Relaxed crystal structures

Cs2SnO2 (P-1), relaxed in r2SCAN+rVV10:
{"group": "P-1", "cell": {"a": 7.677, "b": 7.997, "c": 10.714, "alpha": 77.15, "beta": 71.47, "gamma": 61.56}, "sites": [["Cs", "2i", -0.0124, 0.262, 0.4909], ["Cs", "2i", 0.0168, 0.0455, 0.182], ["Cs", "2i", 0.463, 0.9235, 0.8618], ["Cs", "2i", 0.4943, 0.4431, 0.8034], ["Sn", "2i", 0.046, 0.5558, 0.1145], ["Sn", "2i", 0.498, 0.1866, 0.5282], ["O", "2i", 0.1804, 0.3281, 0.9915], ["O", "2i", 0.2051, 0.7045, 0.0211], ["O", "2i", 0.3018, 0.9153, 0.3593], ["O", "2i", 0.3415, 0.0154, 0.6131]]}

Rb2SnO2 (P-1), relaxed in r2SCAN+rVV10:
{"group": "P-1", "cell": {"a": 7.389, "b": 7.677, "c": 10.215, "alpha": 76.64, "beta": 71.07, "gamma": 61.16}, "sites": [["Rb", "2i", -0.0081, 0.2533, 0.4918], ["Rb", "2i", 0.017, 0.0469, 0.1799], ["Rb", "2i", 0.4589, 0.9259, 0.8659], ["Rb", "2i", 0.4941, 0.4428, 0.8063], ["Sn", "2i", 0.0483, 0.5547, 0.1204], ["Sn", "2i", 0.4893, 0.1974, 0.5301], ["O", "2i", 0.1887, 0.3187, 0.9898], ["O", "2i", 0.2123, 0.7105, 0.0202], ["O", "2i", 0.302, 0.9064, 0.3528], ["O", "2i", 0.3347, 0.0114, 0.6194]]}
